Relaxed structures from a DFT study of interstitial H near the interface of HfO2/SiO2 on Si0.75Ge0.25(001) strained to Si

They can include metastable forms and reference structures, such as a clean host or a free molecule. Learned potentials proposed many of the starting structures, and made any amorphous part.

A periodic cell (Ge44H9Hf66O260Si200, charge +1), relaxed in HSE06:
579
Lattice="10.8885 10.8885 0 -10.8885 10.8885 0 1.0626 -0.3853 38.1647" pbc="T T T"
O -8.063 13.645 0.098
O 2.846 13.648 0.105
O -2.557 8.111 0.156
Si -1.355 9.196 0.206
Si 4.05 14.745 0.231
Si -6.899 14.768 0.207
O -2.568 19.018 0.153
Si -1.41 20.16 0.208
Si 1.575 1.739 0.338
Si 2.015 7.042 0.29
Si -6.821 9.398 0.293
Si 4.068 9.389 0.286
Si 1.604 12.628 0.331
Si 2 17.956 0.293
Si -3.679 6.968 0.408
Si -3.087 12.571 0.39
Si -3.694 17.886 0.399
Si -1.761 3.562 0.498
Si 7.49 12.682 0.5
Si -1.704 14.516 0.526
H -4.444 12.633 1.29
Si 0.276 8.096 1.526
Si 0.247 19.03 1.508
Ge -5.302 8.176 1.628
Ge 5.587 8.192 1.643
Ge -8.077 10.946 1.557
Ge 2.827 10.94 1.554
Si 8.507 10.934 1.644
Si 5.674 13.659 1.625
Si 3.069 16.397 1.636
Ge -2.593 5.375 1.75
Si 3.054 5.498 1.672
Si -2.283 10.842 1.677
Ge 0.048 2.751 1.774
Ge 0.092 13.643 1.786
Si -5.388 13.803 1.796
Ge -2.606 16.304 1.761
Si 4.295 12.257 2.943
Ge 1.522 4.211 3.014
Si -1.087 6.776 2.969
Si -9.38 9.522 2.987
Si 1.522 9.518 2.979
Ge -3.893 9.611 2.977
Ge 7.015 9.617 2.986
Si -6.681 12.257 3.023
Ge 1.567 15.115 3.014
Si -1.069 17.683 2.972
Si -3.984 4.088 3.15
Si -6.556 6.805 3.113
Si 4.339 6.808 3.117
Si -1.134 1.287 3.185
Si -1.101 12.181 3.191
Si -3.944 15.011 3.199
Si -2.552 2.712 4.436
Ge 2.872 2.756 4.418
Si -7.98 8.2 4.374
Ge -2.489 8.159 4.352
Si 2.909 8.198 4.381
Si -5.282 10.94 4.395
Si 5.605 10.931 4.388
Ge 2.936 13.62 4.363
Si 0.196 16.396 4.449
Ge -2.49 19.044 4.357
Si -5.246 5.475 4.522
Si 0.179 5.509 4.46
Si -10.643 10.842 4.483
Si 0.27 10.836 4.489
Si -2.535 13.585 4.451
Si 5.633 5.489 4.55
Si 1.553 1.359 5.841
Si -1.171 4.091 5.794
Si 4.246 4.109 5.809
Si -3.855 6.832 5.829
Si 7.041 6.837 5.845
Si 1.559 6.855 5.761
Si -6.613 9.547 5.777
Si -1.151 9.519 5.778
Si 4.281 9.548 5.777
Si 9.735 9.516 5.783
Si -3.921 12.257 5.773
Si 1.593 12.257 5.814
Si 6.968 12.257 5.761
Si -1.154 14.985 5.792
Si 4.255 14.995 5.79
Si 1.563 17.746 5.761
Ge -2.535 10.887 7.146
Ge 8.347 10.89 7.142
Si 0.186 2.735 7.185
Si -2.491 5.474 7.182
Ge 2.892 5.488 7.178
Si -5.237 8.196 7.172
Ge 0.177 8.15 7.18
Si 5.65 8.2 7.18
Si -7.932 10.929 7.18
Si 2.963 10.929 7.178
Ge -5.284 13.611 7.162
Si 0.208 13.618 7.169
Ge 5.607 13.609 7.153
Si -2.485 16.357 7.185
Ge 2.898 16.368 7.165
Ge 0.178 19.037 7.18
Si -1.169 1.367 8.537
Si -6.578 6.818 8.544
Si -1.156 12.258 8.528
Ge -3.901 4.123 8.552
Si 1.53 4.106 8.559
Si -1.173 6.799 8.604
Si 4.311 6.822 8.551
Si -3.889 9.536 8.567
Si 7.001 9.539 8.571
Ge -9.328 9.568 8.556
Ge 1.561 9.571 8.552
Si -6.605 12.259 8.596
Si 4.288 12.26 8.593
Ge -3.897 15.011 8.556
Si 1.536 14.995 8.554
Si -1.168 17.686 8.606
Si 2.937 2.795 9.908
Si -2.536 8.184 9.947
Si 8.353 8.184 9.947
Si -5.205 10.916 9.941
Si 0.138 10.894 9.918
Si 5.684 10.918 9.943
Si 11.024 10.893 9.919
Si 2.94 13.682 9.905
Si 0.197 5.449 9.959
Si -5.27 5.473 9.952
Si 5.62 5.473 9.955
Ge -7.929 8.172 9.961
Ge 2.957 8.176 9.964
Ge -2.534 13.585 9.958
Ge 8.346 13.587 9.961
Si 0.201 16.334 9.957
Si 1.543 1.396 11.133
Si 1.544 12.286 11.132
Si -1.195 4.113 11.289
Si -3.914 6.833 11.284
Si 1.553 6.808 11.333
Si 6.976 6.833 11.286
Si -6.519 9.557 11.29
Si 4.369 9.559 11.292
Si -1.192 15.001 11.289
Si 1.555 17.694 11.332
Si 4.298 4.114 11.361
Si -1.203 9.546 11.354
Si 9.685 9.544 11.355
Si -3.895 12.23 11.403
Si 6.99 12.231 11.407
Si 4.298 15.003 11.36
Ge 0.162 2.657 12.548
Ge -7.939 10.993 12.505
Ge 2.949 10.994 12.507
Ge 0.163 13.545 12.548
Ge -2.569 5.477 12.691
Si 2.969 5.537 12.709
Si 0.196 8.181 12.683
Ge -2.567 16.365 12.69
Si 2.969 16.424 12.709
Si 0.197 19.068 12.682
Ge -5.208 8.191 12.754
Ge 5.68 8.191 12.754
Si -2.56 10.862 12.805
Si 8.328 10.862 12.805
Si -5.238 13.621 12.765
Si 5.648 13.622 12.767
Ge 1.556 4.075 13.884
Si -9.253 9.592 13.87
Si 1.635 9.593 13.871
Ge 1.556 14.963 13.885
Si -1.159 6.85 14.072
Si -6.612 12.22 14.071
Si -1.127 12.203 14.064
Si 4.275 12.22 14.073
Si 9.761 12.203 14.064
Si -1.158 17.737 14.072
Si -6.66 6.915 14.188
Si 4.228 6.916 14.188
Si -3.915 14.993 14.155
Si 6.972 14.994 14.156
Ge -3.86 9.521 14.353
Ge 7.028 9.52 14.354
Si 2.629 2.499 15.231
Si 0.011 5.209 15.224
Si 2.628 13.388 15.233
Si 0.011 16.097 15.224
Si 0.54 0.173 15.295
Si -2.193 2.966 15.314
Si -7.64 8.773 15.346
Si 3.248 8.773 15.347
Si 0.54 11.062 15.297
Si -2.192 13.854 15.314
Si -5.843 10.422 15.39
Si 5.046 10.422 15.391
Si -5.054 5.758 15.452
Si 5.834 5.757 15.45
Si -2.642 7.827 15.633
Si 8.246 7.826 15.632
O 1.554 1.377 15.728
O 1.552 12.266 15.73
O -1.091 4.1 15.777
O -1.09 14.988 15.777
O -3.831 6.746 15.886
O 7.059 6.744 15.885
H 0.772 5.817 16.334
H 0.773 16.705 16.334
O 3.053 3.294 16.576
O -2.733 13.086 16.649
O 8.156 13.086 16.649
O 3.053 14.184 16.578
O 0.299 10.241 16.698
O 0.299 21.13 16.697
O 2.47 8.649 16.815
H 5.287 10.85 16.798
H -5.601 10.851 16.797
O 2.47 19.538 16.815
O 5.119 5.395 16.866
O 5.118 16.285 16.868
O -1.992 8.067 17.123
O -1.992 18.954 17.122
Si 1.273 9.362 17.673
Si 1.273 20.251 17.672
Si 2.582 3.379 18.119
Si 2.582 14.267 18.121
O -4.425 14.424 18.055
O 6.464 14.426 18.054
O 1.063 3.98 18.229
O -0.85 5.911 18.164
Si -3.035 13.601 18.152
Si 7.853 13.601 18.153
O 1.063 14.868 18.23
O -0.85 16.799 18.163
Si 5.308 4.642 18.274
Si 5.309 15.531 18.275
Si -1.1 7.497 18.362
O 0.33 8.251 18.369
Si -1.1 18.385 18.362
O 0.329 19.139 18.368
O -1.67 3.472 18.629
O -1.671 14.361 18.629
O -8.225 12.792 18.743
O 2.664 12.792 18.744
O 3.819 4.215 18.782
Si -0.392 4.486 18.804
O -8.929 10.265 18.823
O 1.961 10.265 18.824
O 3.819 15.103 18.783
Si -0.392 15.374 18.804
O -3.425 12.38 19.11
O 7.462 12.382 19.111
O -4.949 5.565 19.446
O 5.94 5.564 19.445
Si -8.835 11.641 19.676
Si 2.053 11.64 19.676
O -1.874 7.743 19.791
O -1.873 18.631 19.791
O 0.549 1.254 20.042
O 0.549 12.142 20.042
O -4.232 10.07 20.126
O 6.656 10.071 20.127
O -0.18 4.712 20.376
Si -3.366 11.429 20.401
Si 7.522 11.43 20.402
O -0.181 15.601 20.375
O -1.775 11.136 20.605
O 9.113 11.137 20.605
Si -4.517 5.183 20.962
O -7.973 11.461 21.021
O 2.915 11.461 21.022
Si -4.517 16.071 20.961
Si -0.51 1.021 21.212
O -3.077 4.528 21.243
Si -0.51 11.909 21.212
O -3.078 15.417 21.243
Si -1.7 7.98 21.387
Si -1.7 18.869 21.387
Hf -4.9 8.791 21.45
Hf 5.988 8.792 21.45
O -5.624 15.047 21.591
O 5.266 15.048 21.592
O -4.523 6.654 21.662
O 6.364 6.654 21.661
O 3.236 5.758 21.829
O -0.54 8.939 21.776
O -3.832 12.095 21.788
O 7.057 12.095 21.789
O 3.236 16.647 21.829
O -0.541 19.828 21.776
Hf -1.188 4.454 21.986
O -6.742 8.225 22.044
O 4.146 8.225 22.044
Hf -1.189 15.342 21.985
O -0.866 2.404 22.055
O -0.867 13.292 22.054
O -1.582 6.567 22.23
O -3.048 8.551 22.198
O 7.84 8.551 22.197
O -1.581 17.455 22.23
O 2.841 3.146 22.328
O 1.55 7.705 22.309
O 2.842 14.034 22.328
O 1.55 18.594 22.308
Si 3.875 4.368 22.351
Si 3.876 15.256 22.352
O 0.147 0.273 22.491
Si 3.008 7.187 22.531
O 0.147 11.161 22.492
Si 3.008 18.075 22.531
O -5.481 10.253 22.732
O 5.407 10.253 22.732
Hf -7.763 11.921 22.93
Hf 3.126 11.921 22.931
O 0.378 4.8 23.306
Hf 0.692 9.233 23.289
O 0.378 15.688 23.306
Hf 0.692 20.122 23.288
O -8.3 9.957 23.442
O 2.588 9.957 23.442
Hf -3.323 6.628 23.484
Hf -3.324 17.516 23.483
Hf -4.319 11.732 23.677
Hf 6.57 11.732 23.678
O -6.008 12.82 23.729
O 4.881 12.82 23.73
O 1.576 1.817 23.878
O 1.576 12.705 23.878
O 3.83 4.597 24.006
O -4.429 5.002 23.986
O 3.831 15.486 24.006
O -4.429 15.891 23.985
Hf -0.461 1.539 24.105
O -2.045 4.858 24.104
Hf -0.461 12.428 24.105
O -2.045 15.747 24.103
O 3.339 7.206 24.204
O -5.018 7.6 24.208
O 5.87 7.6 24.207
O -2.492 12.867 24.159
O 8.396 12.867 24.159
O 3.339 18.095 24.203
Hf 1.833 3.826 24.331
Hf -6.452 9.188 24.281
Hf 4.437 9.188 24.282
Hf 1.834 14.715 24.331
O 0.564 7.825 24.819
O 0.564 18.713 24.818
Hf -0.473 6.028 24.884
O -2.171 7.433 24.94
O -0.255 10.609 24.892
O 10.633 10.608 24.891
Hf -0.474 16.917 24.882
O -2.172 18.322 24.939
O -4.676 10.149 25.048
O 6.212 10.149 25.049
Hf 5.031 5.911 25.148
Hf 5.031 16.8 25.149
O -7.184 11.215 25.227
O 3.704 11.215 25.227
Hf -3.399 14.49 25.172
Hf 7.489 14.49 25.173
O 0.106 3.06 25.415
O 0.107 13.948 25.415
O 1.365 5.479 25.612
O 1.365 16.368 25.611
O -4.324 12.56 25.683
O 6.564 12.56 25.683
Hf -6.361 13.072 25.861
Hf 4.527 13.071 25.862
O 2.704 3.002 26.048
O 2.704 13.891 26.048
O -5.313 14.89 26.093
O 5.575 14.89 26.094
Hf 2.147 7.31 26.165
O -7.189 8.768 26.181
O 3.7 8.768 26.182
Hf 2.146 18.199 26.165
O -4.199 6.261 26.489
O 6.689 6.262 26.488
O 3.744 6.019 26.667
O -2.284 9.758 26.677
O 8.602 9.759 26.676
O 3.744 16.909 26.667
O -1.11 5.989 26.762
O -1.111 16.878 26.76
Hf -2.595 7.571 26.938
Hf 8.292 7.573 26.936
Hf -0.366 10.421 26.943
Hf 10.521 10.421 26.943
Hf -4.066 10.635 26.906
Hf 6.82 10.636 26.907
O 1.45 0.767 27.017
O 1.274 9.113 27.031
O 1.451 11.655 27.018
O 1.273 20.003 27.029
O -2.912 3.745 27.069
Hf -7.875 10.464 27.065
Hf 3.015 10.464 27.067
O -2.912 14.633 27.069
O -0.965 1.449 27.2
O -0.964 12.337 27.2
Hf 0.929 2.704 27.311
Hf 0.93 13.593 27.311
O -6.205 11.784 27.506
O 4.684 11.782 27.507
O -4.388 8.816 27.718
O 6.499 8.816 27.719
Hf -4.386 4.91 28.054
Hf -4.386 15.799 28.053
O 1.93 6.889 28.224
O -0.92 7.923 28.179
O 1.929 17.779 28.223
O -0.92 18.813 28.175
O -3.634 12.018 28.337
O 7.253 12.018 28.338
O -0.51 3.904 28.359
O -0.509 14.793 28.358
O 2.234 3.775 28.477
Hf -2.023 13.378 28.532
Hf 8.865 13.377 28.534
O 2.234 14.666 28.477
Hf 3.37 5.46 28.646
O -5.988 14.561 28.631
O 4.9 14.561 28.632
Hf 3.37 16.351 28.647
O -2.869 6.162 28.705
O -2.87 17.051 28.703
Hf -0.937 5.849 28.899
Hf -0.937 16.739 28.895
O -5.679 6.39 29.003
O 5.208 6.39 29.004
O -8.123 9.703 29.028
O 2.767 9.704 29.03
O -0.271 10.318 29.026
O 10.614 10.318 29.026
Hf 0.826 8.5 29.13
Hf 0.825 19.39 29.129
Hf -5.301 12.759 29.351
Hf 5.588 12.76 29.355
O 0.915 1.858 29.52
Hf -5.122 8.325 29.545
Hf 5.764 8.326 29.546
O 0.917 12.748 29.521
O -3.599 14.341 29.566
O 7.29 14.342 29.567
O -5.492 10.471 29.802
O 5.396 10.472 29.806
O -7.162 12.384 30.06
O 3.726 12.385 30.06
O 0.169 6.928 30.273
O 0.166 17.818 30.27
Hf 2.352 2.958 30.355
O -1.631 12.746 30.426
O 9.258 12.746 30.425
Hf 2.355 13.85 30.356
O 2.887 5.095 30.533
O -3.51 8.209 30.532
O 7.376 8.208 30.531
O 2.888 15.986 30.534
Hf -7.287 10.352 30.674
Hf 3.602 10.354 30.678
Hf 0.002 11.363 30.733
Hf 10.885 11.363 30.736
O -1.349 4.631 30.919
O -1.352 15.521 30.913
O 0.903 9.346 31.04
O 0.902 20.236 31.039
O -6.476 8.471 31.055
O 4.411 8.471 31.059
O -5.032 13.361 31.403
O 5.852 13.367 31.404
Hf -2.964 14.113 31.547
Hf 7.924 14.113 31.552
O 1.943 0.833 31.76
O 1.065 3.672 31.823
O 1.944 11.719 31.762
O 1.064 14.564 31.82
Si -0.305 4.477 32.128
Si -3.175 8.4 32.096
Si 7.714 8.401 32.095
Si -0.304 15.373 32.119
O 3.514 3.376 32.217
O -3.815 4.909 32.244
O 3.51 14.266 32.219
O -3.814 15.794 32.245
Hf 0.272 7.848 32.289
Hf 0.271 18.742 32.291
O 2.398 7.2 32.421
O -1.717 7.843 32.363
O -1.006 10.972 32.434
O 9.879 10.974 32.436
O 2.397 18.091 32.418
O -1.718 18.727 32.359
O -3.425 9.944 32.481
O 7.464 9.943 32.481
Hf 2.516 5.173 32.606
Hf 2.516 16.065 32.609
Si -6.06 13.469 32.664
Si 4.827 13.475 32.67
O 0.354 5.795 32.774
O -3.068 12.589 32.807
O 7.816 12.586 32.799
O 0.352 16.689 32.769
O -4.379 7.58 32.912
O 6.51 7.579 32.912
O -7.674 9.828 32.858
O 3.216 9.828 32.867
O -6.641 11.997 33.049
O 4.247 12.001 33.05
O 4.737 5.94 33.1
Hf -6.831 7.942 33.112
Hf 4.058 7.941 33.115
Si -2.473 11.125 33.074
Si 8.411 11.125 33.083
Si -8.148 11.348 33.145
Si 2.742 11.35 33.149
O 4.734 16.831 33.102
O -1.108 3.567 33.241
Si -4.507 5.931 33.246
Si 6.383 5.932 33.243
O -1.106 14.464 33.236
O -5.458 14.175 34.01
O 5.426 14.189 34.01
O 0.312 8.687 34.095
O 0.3 19.589 34.092
O 1.919 0.767 34.464
O 1.918 11.665 34.465
O 2.454 5.172 34.574
O 2.439 16.08 34.575
O -3.697 5.835 34.661
O -2.614 10.942 34.704
O 8.265 10.938 34.708
O -3.697 16.721 34.66
Si -0.903 3.412 34.894
Si -0.893 14.319 34.884
O 3.429 7.587 34.98
O 3.422 18.49 34.976
O 0.623 2.867 35.247
O 0.623 13.766 35.251
O -1.26 4.885 35.442
O -1.613 7.439 35.417
O -2.079 13.384 35.431
O 8.804 13.366 35.437
O -1.254 15.786 35.442
O -1.624 18.34 35.414
O 3.488 2.503 35.507
Si -0.113 8.099 35.52
O 3.489 13.405 35.504
Si -5.782 13.655 35.528
Si 5.114 13.664 35.533
Si -0.127 19.012 35.522
Si 1.951 1.932 35.593
Si -2.399 6.04 35.62
Si 2.458 6.421 35.59
Si 1.959 12.833 35.593
Si -2.399 16.938 35.617
Si 2.446 17.331 35.591
Si -3.071 12.128 35.687
Si 7.807 12.109 35.716
O -4.678 12.446 35.686
O 6.198 12.441 35.665
O 0.952 6.944 35.889
O 0.941 17.859 35.888
O -0.048 9.163 36.787
O -5.452 14.649 36.79
O 5.443 14.65 36.794
O -0.076 20.08 36.781
O 1.858 1.232 37.052
O 2.865 5.845 37.066
O -3.022 5.974 37.119
O 1.858 12.139 37.056
O 2.85 16.761 37.066
O -3.02 16.864 37.119
H 5.78 9.574 37.243
O 8.106 11.646 37.227
O -2.735 11.666 37.207
H -5.114 9.6 37.255
H -0.203 14.532 37.346
H -0.195 3.624 37.353
O -6.88 7.928 37.989
O 4.026 7.896 37.988
